Relaxed structures from a DFT study of an O dangling bond (backed by two Al) near the interface of amorphous Al2O3 on monolayer MoS2

They can include metastable forms and reference structures, such as a clean host or a free molecule. Learned potentials proposed many of the starting structures, and made any amorphous part.

A periodic cell (Al120H15Mo32O188S64, charge -1), relaxed in HSE06+D3(BJ):
419
Lattice="12.6898 10.9897 0 -12.6898 10.9897 0 0 0 19.6064" pbc="T T T"
S 2.043 4.444 1.635
S -4.299 4.457 1.594
S -1.114 4.453 1.603
S -5.888 7.204 1.601
S -2.721 7.207 1.596
S 0.464 7.193 1.585
S 3.642 7.183 1.597
S 6.8 7.195 1.603
S -4.307 9.95 1.599
S -1.156 9.944 1.602
S 2.059 9.937 1.599
S 5.226 9.943 1.59
S -10.63 9.957 1.609
S -7.47 9.958 1.604
S 8.389 9.95 1.593
S -9.058 12.704 1.621
S -5.896 12.701 1.607
S -2.72 12.698 1.595
S 0.44 12.713 1.638
S 3.639 12.701 1.583
S 6.806 12.702 1.589
S 9.978 12.703 1.601
S -7.48 15.435 1.614
S -4.308 15.443 1.595
S -1.123 15.449 1.58
S 2.041 15.445 1.603
S 5.218 15.446 1.589
S -2.724 18.203 1.586
S 0.466 18.199 1.573
S 3.641 18.19 1.587
S -1.151 20.945 1.608
S 0.45 1.727 1.666
Mo -2.711 3.551 3.137
Mo -4.302 6.285 3.133
Mo -1.125 6.291 3.126
Mo 2.049 6.288 3.139
Mo 5.218 6.276 3.147
Mo -9.053 9.025 3.132
Mo -5.886 9.037 3.141
Mo -2.723 9.037 3.143
Mo 0.444 9.026 3.119
Mo 3.647 9.018 3.127
Mo 6.81 9.035 3.134
Mo 9.97 9.038 3.14
Mo -4.306 11.781 3.134
Mo -1.136 11.775 3.136
Mo 2.052 11.788 3.12
Mo 5.219 11.781 3.123
Mo 8.385 11.782 3.13
Mo 11.553 11.779 3.15
Mo -5.886 14.529 3.149
Mo -2.709 14.541 3.126
Mo 0.455 14.549 3.148
Mo 3.632 14.528 3.129
Mo 6.802 14.53 3.132
Mo -4.297 17.273 3.13
Mo -1.124 17.286 3.106
Mo 2.049 17.282 3.12
Mo 5.216 17.271 3.134
Mo 0.451 20.023 3.12
Mo 3.63 3.535 3.169
Mo 0.456 3.556 3.183
Mo -10.639 11.784 3.158
Mo -7.477 11.784 3.152
S 2.04 9.935 4.621
S -1.131 15.483 4.649
S 0.451 1.704 4.699
S -4.302 4.454 4.676
S -1.14 4.487 4.677
S 2.049 4.473 4.706
S -5.889 7.2 4.674
S -2.711 7.202 4.667
S 0.457 7.206 4.667
S 3.635 7.199 4.681
S 6.811 7.203 4.674
S -10.654 9.924 4.651
S -7.477 9.946 4.68
S -1.127 9.946 4.672
S -4.304 9.954 4.684
S 5.221 9.952 4.667
S 8.389 9.955 4.679
S -9.059 12.69 4.704
S -5.884 12.696 4.687
S -2.712 12.708 4.655
S 0.46 12.7 4.667
S 3.636 12.692 4.654
S 6.799 12.697 4.668
S 9.967 12.707 4.666
S -7.466 15.44 4.696
S -4.288 15.446 4.677
S 5.215 15.438 4.671
S 2.051 15.461 4.67
S -2.702 18.191 4.659
S 0.459 18.193 4.655
S 3.629 18.186 4.671
S -1.125 20.933 4.676
H 1.972 10.677 6.621
H -4.32 6.975 6.791
H -4.401 17.989 6.782
H -3.828 12.568 6.993
H 9.192 12.959 7.074
H -9.416 11.067 7.238
O 1.966 2.66 7.265
O -1.289 14.446 7.274
O -1.35 3.527 7.355
O -10.311 10.765 7.433
H 3.22 13.295 7.355
O 2.261 13.622 7.385
O 2.247 10.925 7.511
O -1.017 6.565 7.722
O -4.139 6.895 7.734
O -2.11 9.14 7.703
O -7.757 12.968 7.732
O -1.074 17.457 7.724
O -4.197 17.86 7.715
O -2.187 20.056 7.651
O -0.312 0.591 7.847
O -0.367 11.628 7.823
O -3.309 12.522 7.792
O 4.748 13.052 7.792
O 0.62 19.816 7.844
O 0.76 8.885 7.883
O 9.555 12.584 7.876
O 3.895 4.781 8.034
Al -1.557 12.957 8.041
O -6.042 15.548 7.992
O 6.688 15.56 7.997
O 1.062 16.293 8.04
Al 1.403 1.263 8.082
O 1.099 5.339 8.075
O 3.91 15.837 8.054
Al -0.654 4.861 8.157
Al -2.428 7.541 8.214
O -7.701 9.96 8.207
Al -0.674 15.756 8.174
Al -2.481 18.464 8.191
Al -0.786 20.853 8.224
Al -1.314 2.064 8.268
Al 2.266 4.008 8.291
Al 0.772 7.122 8.311
O 2.743 7.584 8.32
Al -0.668 9.873 8.255
Al 1.291 12.337 8.267
Al -7.418 14.553 8.347
Al 0.658 18.056 8.287
O 2.691 18.545 8.27
Al -10.431 9.272 8.43
O 4.572 9.921 8.418
Al 5.293 14.624 8.393
Al 2.286 15.103 8.4
Al 2.502 9.378 8.482
Al -5.536 6.077 8.62
O -7.034 7.137 8.569
O 5.605 7.136 8.572
Al -5.589 17.052 8.608
Al 3.954 6.392 8.735
Al -7.279 11.601 8.66
Al 5.227 11.618 8.682
Al 3.986 17.462 8.748
O 6.888 12.098 9.131
O 0.485 13.751 9.241
O 0.248 2.716 9.298
Al -7.064 8.769 9.29
O -5.705 12.089 9.257
Al 5.498 8.726 9.358
Al 8.654 12.417 9.421
Al -3.978 12.472 9.485
O -10.425 12.092 9.626
O 2.299 12.126 9.708
O -2.002 12.936 9.783
O -1.157 4.844 9.877
O -2.578 7.25 9.922
O -1.117 15.696 9.893
O -2.6 18.126 9.89
O -1.967 1.917 9.996
O 2.58 3.735 10.043
O 0.234 7.317 10.01
O -0.613 9.957 10.047
O 0.193 18.255 10.002
O -0.73 20.859 10.006
O 9.352 10.964 10.149
O 2.704 14.827 10.087
O 6.847 9.357 10.24
O -10.591 9.627 10.177
O 2.161 9.681 10.243
O -3.313 10.997 10.223
O -7.44 14.363 10.158
O 5.298 14.438 10.188
O -5.069 6.199 10.326
O -5.758 9.302 10.299
O -5.121 17.173 10.31
O -7.812 11.499 10.442
O 3.704 6.13 10.488
O 4.868 11.584 10.47
O 3.728 17.201 10.502
Al 1.531 2.397 10.573
Al 1.702 13.516 10.625
O 8.043 13.576 10.647
Al -0.96 3.264 10.684
O -8.076 8.637 10.748
O -4.608 13.639 10.681
Al -0.869 14.053 10.686
Al -1.182 17.285 10.733
Al -1.165 6.405 10.758
Al -1.58 11.242 10.814
Al 11.166 11.252 10.822
Al -6.421 12.939 10.838
Al 6.247 12.946 10.826
O 4.625 8.568 10.878
Al 0.599 8.832 10.912
Al -9.571 11.148 10.859
Al 3.149 11.167 10.921
Al 0.517 19.812 10.895
Al 3.959 4.402 11.034
Al -4.46 10.096 11.14
Al 8.213 10.077 11.071
Al 4.042 15.502 11.093
Al -3.743 7.171 11.338
Al -3.766 18.085 11.303
O 0.07 0.897 11.405
O -0.187 12.217 11.381
Al 3.432 7.514 11.606
Al 3.411 18.63 11.57
Al -7.079 9.986 11.662
Al 5.632 9.957 11.723
O 0.469 3.229 11.836
Al -5.832 5.631 11.793
O 9.145 8.79 11.809
O 0.587 14.324 11.816
Al -5.878 16.59 11.777
O -3.502 8.842 11.896
O -5.632 11.19 11.99
O 7.065 11.157 11.989
O -2.141 3.558 12.052
O -2.441 6.258 12.122
O 1.783 7.912 12.111
O -10.108 12.65 12.093
O 2.582 12.691 12.111
Al -3.816 14.144 12.123
Al 8.847 14.126 12.076
O -2.077 14.433 12.067
O -2.48 17.14 12.079
O 1.737 18.935 12.094
O -0.121 5.699 12.24
O 5.293 4.943 12.252
O -0.601 8.433 12.324
O -8.827 10.334 12.347
O 5.332 15.996 12.296
O -0.14 16.706 12.258
O -0.656 19.421 12.328
O 3.924 10.399 12.386
O -2.058 10.817 12.532
O 10.577 10.809 12.506
O 2.858 4.36 12.578
O -6.815 13.276 12.591
O 5.902 13.286 12.59
O 2.902 15.394 12.609
O -4.974 4.333 12.684
O 7.727 6.78 12.727
O -4.996 15.313 12.693
O -4.944 6.813 12.755
Al 0.73 1.546 12.877
Al 0.709 12.628 12.863
Al -2.182 20.084 12.986
Al 0.995 4.423 13.071
Al -1.738 4.96 13.093
Al 0.484 7.155 13.111
O -6.503 9.063 13.119
Al -2.096 9.115 13.072
Al 1.025 15.474 13.092
Al -1.72 15.889 13.074
Al 0.451 18.176 13.116
O 6.203 9.024 13.156
O -3.872 12.799 13.225
O 8.829 12.803 13.203
O 4.022 7.117 13.286
O 4.006 18.175 13.25
Al -5.615 12.243 13.589
Al 7.093 12.241 13.585
Al -9.507 13.694 13.555
Al 3.195 13.721 13.594
O 1.369 11.059 13.672
Al 10.316 12.034 13.707
Al -2.364 12.059 13.701
Al -6.625 14.8 13.654
Al 6.097 14.807 13.669
Al -9.562 10.848 13.799
Al 3.112 10.844 13.815
O -11.295 11.038 13.769
Al 3.397 5.573 13.962
Al 3.416 16.625 13.95
O -0.698 1.552 14.08
O 1.47 2.859 14.113
Al -4.574 5.73 14.104
O 1.575 5.869 14.1
Al -7.783 8.445 14.102
Al 4.903 8.4 14.124
O -0.687 12.564 14.089
O 1.478 13.882 14.123
Al -4.581 16.683 14.071
O 1.583 16.913 14.099
O -0.506 4.358 14.303
O -3.044 4.817 14.309
O -0.489 15.357 14.31
O -3.048 15.743 14.277
O 4.316 3.883 14.434
O 9.463 8.644 14.441
O 4.35 14.868 14.449
O -3.217 8.629 14.483
O -0.577 7.15 14.637
O -8.949 12.293 14.598
O 3.709 12.29 14.618
Al -5.198 9.153 14.719
Al 7.48 9.15 14.72
O -0.599 18.153 14.657
O -5.73 10.907 14.77
O 6.95 10.909 14.768
O -5.845 13.604 14.794
O 6.876 13.603 14.797
O -6.148 16.236 14.781
O 6.562 16.237 14.795
O -9.027 9.533 14.874
O 3.64 9.506 14.861
O -0.983 9.754 14.855
O -0.989 20.767 14.944
Al 0.249 10.973 15.026
Al -12.431 10.964 15.086
O -2.892 11.427 15.208
O 9.767 11.432 15.213
Al -0.097 2.837 15.365
O -6.662 8.256 15.432
Al -0.092 13.836 15.38
O 6.018 8.257 15.458
Al 0.055 5.649 15.646
O -4.223 6.56 15.722
Al 0.039 16.646 15.662
O -4.211 17.532 15.67
Al -2.561 18.127 15.718
O 3.649 5.863 15.766
Al -2.57 7.141 15.751
O 3.661 16.869 15.75
Al -0.142 8.385 15.942
Al -2.776 4.358 16.025
Al -2.659 9.804 16.007
Al 10.038 9.806 16.004
Al -2.785 15.338 16.008
Al -0.158 19.383 15.978
O 1.156 9.639 16.095
O 0.509 1.306 16.248
O -1.89 2.828 16.224
Al 4.432 4.334 16.196
O 0.519 12.282 16.221
O -1.885 13.816 16.228
Al 4.433 15.334 16.203
O 1.158 20.616 16.155
Al -8.603 12.433 16.347
O -1.678 5.689 16.387
Al -9.805 9.546 16.449
Al 2.877 9.531 16.444
O -4.444 9.63 16.399
O 8.244 9.622 16.389
Al 4.085 12.431 16.358
O -1.693 16.667 16.372
O 0.68 4.122 16.461
O 0.676 15.117 16.474
Al -5.593 5.505 16.573
O 0.978 7.013 16.58
Al -5.619 11.017 16.604
Al 7.074 11.014 16.603
Al -5.671 13.744 16.552
Al 7.024 13.743 16.557
Al -5.596 16.496 16.552
O 0.964 17.994 16.597
O -1.774 8.363 16.74
Al -2.834 12.39 16.67
Al 9.849 12.394 16.673
O -4.357 15.117 16.748
O 3.365 3.017 16.769
O -4.35 4.129 16.765
O -6.955 12.303 16.843
O 5.734 12.301 16.84
O 3.366 14.008 16.769
O -1.808 19.334 16.752
O -6.784 15.077 17.02
O 5.908 15.075 17.025
Al 2.649 17.614 17.046
Al 2.649 6.617 17.058
Al -7.118 8.083 17.12
Al 5.577 8.082 17.145
O -4.53 12.433 17.11
O 8.155 12.431 17.123
O -9.046 8.153 17.248
O -9.671 11.202 17.155
O 3.018 11.188 17.153
O 3.642 8.15 17.258
O -2.121 10.989 17.473
O 10.56 10.994 17.48
Al 1.99 3.831 17.579
O -6.379 6.659 17.625
O 6.332 6.658 17.625
O -6.737 9.783 17.645
Al 1.379 11.784 17.643
Al 1.994 14.819 17.581
O 5.961 9.784 17.662
Al -11.308 11.796 17.662
H -1.348 10.843 18.043
H 11.335 10.858 18.048
O 2.663 16.287 18.139
O 2.634 5.3 18.161
H -7.252 10.215 18.328
H 5.449 10.221 18.345
O 1.57 2.377 18.546
O 1.564 13.355 18.531
O 0.371 10.809 18.627
O -12.323 10.836 18.656
H 0.66 21.135 19.245
H 0.672 10.158 19.258
H 1.075 2.38 19.381
H 1.06 13.356 19.36
